Relaxed surfaces of PrLaHo2Se2Sb2 (I4/mmm)

Miller indices refer to the conventional cell with roughly a = 6.1 Å, c = 12.3 Å. A slab's termination, or an adsorbate's site, needn't be the most stable one. Unless it was free, the lattice is the bulk crystal's, which may come from another functional.

A (001) slab (6 Ho, 3 La, 3 Pr, 6 Sb and 6 Se atoms), relaxed in r2SCAN with the first 8 atoms held:
24
Lattice="6.0914 0 0 0 6.0914 0 0 0 31.1877" pbc="T T F"
Ho 3.046 0 14.044
Ho 0 3.046 14.044
Sb 3.046 3.046 14.036
Sb 0 0 14.052
Pr 0 0 17.152
Se 3.046 0 17.152
Se 0 3.046 17.152
La 3.046 3.046 17.152
Sb 0 0 7.707
Sb 3.046 3.046 7.713
Ho 3.046 0 8.156
Ho 0 3.046 8.156
La 0 0 10.923
Pr 3.046 3.046 10.915
Se 3.046 0 11.03
Se 0 3.046 11.03
Sb 3.046 3.046 20.244
Sb 0 0 20.251
Ho 3.046 0 20.3
Ho 0 3.046 20.3
Pr 3.046 3.046 23.232
La 0 0 23.285
Se 3.046 0 23.391
Se 0 3.046 23.391

A (100) slab (8 Ho, 4 La, 4 Pr, 8 Sb and 8 Se atoms), relaxed in r2SCAN:
32
Lattice="6.0914 0 0 0 12.4315 0 0 0 24.7771" pbc="T T F"
Sb 0 3.088 7.553
Sb 0 9.344 7.553
Se 3.046 0 7.821
Se 3.046 6.216 7.788
La 0 6.216 7.916
Pr 0 0 8.045
Ho 3.046 3.045 8.032
Ho 3.046 9.386 8.032
Ho 0 3.116 10.782
Se 0 6.216 10.834
Ho 0 9.316 10.782
Se 0 0 10.922
La 3.046 0 10.922
Pr 3.046 6.216 10.856
Sb 3.046 3.118 10.952
Sb 3.046 9.314 10.952
Sb 0 3.098 13.825
Sb 0 9.334 13.825
Pr 0 0 13.921
Se 3.046 0 13.943
La 0 6.216 13.855
Se 3.046 6.216 13.855
Ho 3.046 3.1 13.995
Ho 3.046 9.331 13.995
Ho 0 3.171 16.745
Pr 3.046 6.216 16.732
Ho 0 9.261 16.745
La 3.046 0 16.861
Se 0 0 16.989
Se 0 6.216 16.956
Sb 3.046 3.128 17.224
Sb 3.046 9.304 17.224

A (301) slab (24 Ho, 12 La, 12 Pr, 24 Sb and 24 Se atoms), relaxed in r2SCAN:
96
Lattice="6.0914 0 0 0 37.7888 0 0 0 27.6635" pbc="T T F"
Se 3.046 6.496 7.802
La 0 6.336 7.966
Sb 0 9.34 8.122
Sb 3.046 28.149 8.1
Ho 0 28.581 8.542
Ho 3.046 9.303 8.589
Se 3.046 12.334 8.843
Se 0 31.342 8.834
Pr 0 12.276 9.081
Sb 0 15.371 9.055
Pr 3.046 31.168 9.05
Sb 3.046 34.283 9.057
Ho 3.046 15.251 9.517
Ho 0 34.221 9.53
Se 3.046 18.382 9.773
Se 0 37.329 9.824
La 0 18.377 9.897
La 3.046 37.27 9.949
Sb 3.046 2.589 10.109
Sb 0 21.492 10.055
Ho 3.046 21.463 10.523
Ho 0 2.454 10.568
Se 0 5.628 10.769
Pr 3.046 5.63 10.766
Se 3.046 24.409 10.797
Pr 0 24.417 11.044
Ho 3.046 27.316 11.088
Ho 0 8.766 11.283
Sb 0 27.536 11.3
Sb 3.046 8.685 11.44
Se 0 11.794 11.911
La 3.046 11.771 11.9
La 0 30.652 11.894
Se 3.046 30.763 11.882
Ho 0 14.882 12.254
Ho 3.046 33.813 12.269
Sb 3.046 14.845 12.41
Sb 0 33.738 12.408
Se 0 17.904 12.782
Pr 3.046 17.92 12.809
Se 3.046 36.835 12.82
Pr 0 36.81 12.852
Ho 0 20.931 13.227
Ho 3.046 2.102 13.301
Sb 3.046 20.951 13.394
Sb 0 2.065 13.489
La 0 5.176 13.761
Se 3.046 5.175 13.755
Se 0 24.024 13.909
La 3.046 24.023 13.903
Sb 3.046 27.135 14.175
Sb 0 8.248 14.27
Ho 3.046 8.268 14.437
Ho 0 27.097 14.362
Se 0 30.154 14.844
Pr 3.046 30.178 14.811
Pr 0 11.28 14.854
Se 3.046 11.296 14.882
Sb 0 14.354 15.253
Sb 3.046 33.25 15.255
Ho 3.046 14.317 15.409
Ho 0 33.175 15.395
La 0 17.428 15.763
Se 3.046 17.406 15.752
Se 0 36.226 15.782
La 3.046 36.336 15.77
Sb 0 20.514 16.224
Sb 3.046 1.663 16.364
Ho 3.046 20.433 16.381
Ho 0 1.883 16.576
Pr 3.046 4.783 16.62
Se 0 4.79 16.867
Pr 0 23.569 16.898
Se 3.046 23.572 16.895
Ho 0 7.736 17.141
Ho 3.046 26.746 17.095
Sb 3.046 7.707 17.608
Sb 0 26.611 17.555
La 0 29.718 17.715
La 3.046 10.823 17.766
Se 3.046 29.659 17.84
Se 0 10.817 17.891
Ho 0 13.948 18.146
Ho 3.046 32.767 18.134
Sb 3.046 13.829 18.608
Pr 3.046 16.923 18.583
Sb 0 32.705 18.607
Pr 0 35.821 18.613
Se 0 16.866 18.82
Se 3.046 35.646 18.83
Ho 3.046 0.619 19.121
Ho 0 19.897 19.075
Sb 3.046 19.859 19.542
Sb 0 1.051 19.563
La 3.046 22.864 19.698
Se 0 22.704 19.861

A (301) slab (12 Ho, 6 La, 6 Pr, 12 Sb and 12 Se atoms), relaxed in r2SCAN with the first 20 atoms held:
48
Lattice="6.0914 0 0 -3.0457 18.8944 0 0 0 27.1625" pbc="T T F"
Ho 0 8.711 11.327
Sb 3.046 8.703 11.326
Se 0 11.778 11.828
La 3.046 11.778 11.828
Ho 0 14.845 12.329
Sb 3.046 14.853 12.33
Se 0 17.912 12.83
Pr 3.046 17.912 12.83
Sb 0 2.077 13.329
Ho 3.046 2.085 13.331
La 0 5.153 13.832
Se 3.046 5.153 13.832
Sb 0 8.228 14.334
Ho 3.046 8.22 14.333
Pr 0 11.287 14.834
Se 3.046 11.287 14.834
Sb 0 14.346 15.333
Ho 3.046 14.354 15.335
La 0 17.422 15.836
Se 3.046 17.422 15.836
Se 3.046 6.449 7.814
La 0 6.285 7.994
Sb 0 9.301 8.122
Ho 3.046 9.278 8.493
Se 3.046 12.324 8.767
Pr 0 12.272 9.008
Sb 0 15.366 9.072
Ho 3.046 15.241 9.456
Se 3.046 18.41 9.794
La 0 18.365 9.956
Sb 3.046 2.583 10.083
Ho 0 2.479 10.458
Se 0 5.626 10.818
Pr 3.046 5.614 10.809
Sb 3.046 1.638 16.357
Ho 0 1.764 16.486
Pr 3.046 4.743 16.685
Se 0 4.733 16.896
Ho 0 7.7 17.182
Sb 3.046 7.701 17.567
La 3.046 10.82 17.72
Se 0 10.787 17.866
Ho 0 13.861 18.192
Sb 3.046 13.815 18.576
Pr 3.046 16.938 18.659
Se 0 16.754 18.887
Ho 3.046 0.631 19.129
Sb 0 1.082 19.53

A (105) slab (20 Ho, 10 La, 10 Pr, 20 Sb and 20 Se atoms), relaxed in r2SCAN:
80
Lattice="6.0914 0 0 0 32.8964 0 0 0 27.1497" pbc="T T F"
Se 3.046 2.274 7.881
La 0 2.182 7.991
Sb 0 9.243 8.258
Sb 3.046 25.64 8.251
Ho 3.046 9.099 8.814
Ho 0 25.495 8.8
Se 3.046 15.971 9.046
Se 0 32.404 9.032
Pr 3.046 32.454 9.146
Pr 0 15.855 9.201
Sb 3.046 6.264 9.352
Sb 0 22.672 9.413
Ho 0 6.603 9.849
Ho 3.046 22.962 9.864
La 3.046 13.186 10.192
La 0 29.65 10.195
Se 3.046 29.671 10.245
Se 0 13.227 10.25
Sb 3.046 19.996 10.552
Ho 3.046 3.543 10.661
Sb 0 3.597 10.654
Ho 0 20.17 11.062
Pr 0 10.4 11.219
Pr 3.046 26.807 11.202
Se 3.046 10.366 11.339
Se 0 26.821 11.314
Sb 0 17.206 11.845
Ho 3.046 17.222 11.772
Sb 3.046 0.722 11.881
Ho 0 0.756 11.887
La 3.046 7.502 12.391
La 0 23.946 12.414
Se 0 7.568 12.511
Se 3.046 24.011 12.496
Sb 3.046 14.355 13.005
Sb 0 30.802 13.02
Ho 3.046 30.792 13.04
Ho 0 14.371 13.054
Se 3.046 4.659 13.451
Pr 0 4.685 13.585
Pr 3.046 21.158 13.564
Se 0 21.185 13.698
Sb 0 11.489 14.145
Ho 3.046 11.473 14.096
Ho 0 27.949 14.11
Sb 3.046 27.938 14.13
Se 3.046 18.276 14.639
Se 0 1.833 14.654
La 3.046 1.898 14.736
La 0 18.342 14.759
Sb 3.046 8.638 15.304
Sb 0 25.122 15.268
Ho 3.046 25.088 15.263
Ho 0 8.622 15.378
Se 0 15.478 15.811
Se 3.046 31.919 15.836
Pr 3.046 15.444 15.931
Pr 0 31.934 15.948
Ho 3.046 5.674 16.088
Sb 3.046 22.247 16.495
Ho 0 22.301 16.489
Sb 0 5.848 16.597
Se 3.046 12.617 16.9
Se 0 29.069 16.905
La 0 12.658 16.957
La 3.046 29.09 16.954
Ho 0 2.882 17.286
Ho 3.046 19.24 17.3
Sb 3.046 3.171 17.736
Sb 0 19.58 17.798
Pr 3.046 9.989 17.949
Pr 0 26.286 18.004
Se 0 9.873 18.104
Se 3.046 26.336 18.117
Ho 3.046 0.349 18.35
Ho 0 16.745 18.336
Sb 0 0.204 18.898
Sb 3.046 16.601 18.892
La 3.046 23.662 19.159
Se 0 23.57 19.268

A (105) slab (20 Ho, 10 La, 10 Pr, 20 Sb and 20 Se atoms), relaxed in r2SCAN:
80
Lattice="6.0914 0 0 0 32.8964 0 0 0 27.1497" pbc="T T F"
Se 3.046 32.831 7.872
Pr 0 32.693 8.047
Sb 0 6.856 8.209
Sb 3.046 23.228 8.218
Ho 3.046 6.736 8.774
Ho 0 23.109 8.774
Se 0 30.021 9.038
Se 3.046 13.612 9.072
La 3.046 30.085 9.097
La 0 13.547 9.155
Sb 3.046 3.917 9.367
Sb 0 20.308 9.451
Ho 0 4.244 9.832
Ho 3.046 20.588 9.872
Se 0 10.917 10.246
Se 3.046 27.325 10.247
Pr 3.046 10.864 10.261
Pr 0 27.323 10.268
Sb 3.046 17.619 10.545
Sb 0 1.245 10.649
Ho 3.046 1.182 10.635
Ho 0 17.804 11.081
La 0 8.068 11.173
La 3.046 24.459 11.169
Se 3.046 8.015 11.306
Se 0 24.454 11.287
Ho 3.046 14.869 11.817
Sb 0 14.85 11.867
Ho 0 31.304 11.891
Sb 3.046 31.265 11.878
Pr 3.046 5.166 12.373
Pr 0 21.587 12.422
Se 0 5.232 12.485
Se 3.046 21.658 12.492
Sb 3.046 12.013 13.037
Ho 3.046 28.447 13.048
Sb 0 28.463 13.048
Ho 0 12.023 13.065
Se 3.046 2.319 13.435
La 0 2.348 13.576
La 3.046 18.798 13.574
Se 0 18.827 13.715
Sb 0 9.133 14.113
Ho 3.046 9.123 14.084
Ho 0 25.596 14.102
Sb 3.046 25.579 14.101
Se 3.046 15.915 14.665
Se 0 32.384 14.657
Pr 3.046 32.455 14.728
Pr 0 15.98 14.776
Ho 0 6.277 15.333
Sb 3.046 6.296 15.283
Ho 3.046 22.739 15.259
Sb 0 22.778 15.271
Se 0 13.131 15.844
Se 3.046 29.589 15.862
La 3.046 13.078 15.977
La 0 29.584 15.98
Ho 3.046 3.342 16.068
Sb 3.046 19.901 16.501
Ho 0 19.964 16.515
Sb 0 3.527 16.605
Se 3.046 10.229 16.904
Pr 0 10.282 16.888
Se 0 26.718 16.903
Pr 3.046 26.719 16.882
Ho 0 0.558 17.278
Ho 3.046 16.902 17.317
Sb 3.046 0.838 17.699
Sb 0 17.229 17.782
La 3.046 7.6 17.995
Se 0 7.534 18.078
La 0 23.958 18.053
Se 3.046 24.021 18.111
Ho 0 14.41 18.375
Ho 3.046 30.934 18.376
Sb 3.046 14.29 18.941
Sb 0 30.814 18.932
Pr 3.046 21.35 19.103
Se 0 21.211 19.278
